Relaxed structures: Cs3SO4F

In Cs3SO4F, every Cs atom was replaced by Rb or Tl. Each began in the structure of Cs3SO4F, and the atoms and the lattice relaxed within its symmetry.

Cs3SO4F (P-43m), relaxed in vdW-DF3-opt2 (Quantum ESPRESSO):
{"group": "P-43m", "cell": {"a": 5.893}, "sites": [["Cs", "3c", 0, 0.5, 0.5], ["F", "1b", 0.5, 0.5, 0.5], ["O", "4e", 0.1473, 0.1473, 0.1473], ["S", "1a", 0, 0, 0]]}

Rb3SO4F (P-43m), relaxed in PBEsol (VASP):
{"group": "P-43m", "cell": {"a": 5.61}, "sites": [["F", "1b", 0.5, 0.5, 0.5], ["O", "4e", 0.1535, 0.1535, 0.1535], ["Rb", "3c", 0, 0.5, 0.5], ["S", "1a", 0, 0, 0]]}

Rb3SO4F (P-43m), relaxed in r2SCAN (VASP):
{"group": "P-43m", "cell": {"a": 5.629}, "sites": [["F", "1b", 0.5, 0.5, 0.5], ["O", "4e", 0.152, 0.152, 0.152], ["Rb", "3c", 0, 0.5, 0.5], ["S", "1a", 0, 0, 0]]}

Rb3SO4F (P-43m), relaxed in vdW-DF3-opt2 (Quantum ESPRESSO):
{"group": "P-43m", "cell": {"a": 5.615}, "sites": [["F", "1b", 0.5, 0.5, 0.5], ["O", "4e", 0.1544, 0.1544, 0.1544], ["Rb", "3c", 0, 0.5, 0.5], ["S", "1a", 0, 0, 0]]}

Tl3SO4F (P-43m), relaxed in PBEsol (VASP):
{"group": "P-43m", "cell": {"a": 5.544}, "sites": [["F", "1b", 0.5, 0.5, 0.5], ["O", "4e", 0.1555, 0.1555, 0.1555], ["S", "1a", 0, 0, 0], ["Tl", "3c", 0, 0.5, 0.5]]}

Tl3SO4F (P-43m), relaxed in r2SCAN (VASP):
{"group": "P-43m", "cell": {"a": 5.573}, "sites": [["F", "1b", 0.5, 0.5, 0.5], ["O", "4e", 0.1537, 0.1537, 0.1537], ["S", "1a", 0, 0, 0], ["Tl", "3c", 0, 0.5, 0.5]]}

Tl3SO4F (P-43m), relaxed in vdW-DF3-opt2 (Quantum ESPRESSO):
{"group": "P-43m", "cell": {"a": 5.582}, "sites": [["F", "1b", 0.5, 0.5, 0.5], ["O", "4e", 0.1555, 0.1555, 0.1555], ["S", "1a", 0, 0, 0], ["Tl", "3c", 0, 0.5, 0.5]]}

Tl3SO4F (P-43m), held on the lattice of Cs3SO4F, relaxed in HSE06 (VASP):
{"group": "P-43m", "cell": {"a": 5.968}, "sites": [["F", "1b", 0.5, 0.5, 0.5], ["O", "4e", 0.1433, 0.1433, 0.1433], ["S", "1a", 0, 0, 0], ["Tl", "3c", 0, 0.5, 0.5]]}

Tl3SO4F (P-43m), held on the lattice of Cs3SO4F, relaxed in PBEsol (VASP):
{"group": "P-43m", "cell": {"a": 5.887}, "sites": [["F", "1b", 0.5, 0.5, 0.5], ["O", "4e", 0.1473, 0.1473, 0.1473], ["S", "1a", 0, 0, 0], ["Tl", "3c", 0, 0.5, 0.5]]}

Tl3SO4F (P-43m), held on the lattice of Cs3SO4F, relaxed in r2SCAN (VASP):
{"group": "P-43m", "cell": {"a": 5.932}, "sites": [["F", "1b", 0.5, 0.5, 0.5], ["O", "4e", 0.1453, 0.1453, 0.1453], ["S", "1a", 0, 0, 0], ["Tl", "3c", 0, 0.5, 0.5]]}

Tl3SO4F (P-43m), held on the lattice of Cs3SO4F, relaxed in vdW-DF3-opt2 (Quantum ESPRESSO):
{"group": "P-43m", "cell": {"a": 5.893}, "sites": [["F", "1b", 0.5, 0.5, 0.5], ["O", "4e", 0.1481, 0.1481, 0.1481], ["S", "1a", 0, 0, 0], ["Tl", "3c", 0, 0.5, 0.5]]}
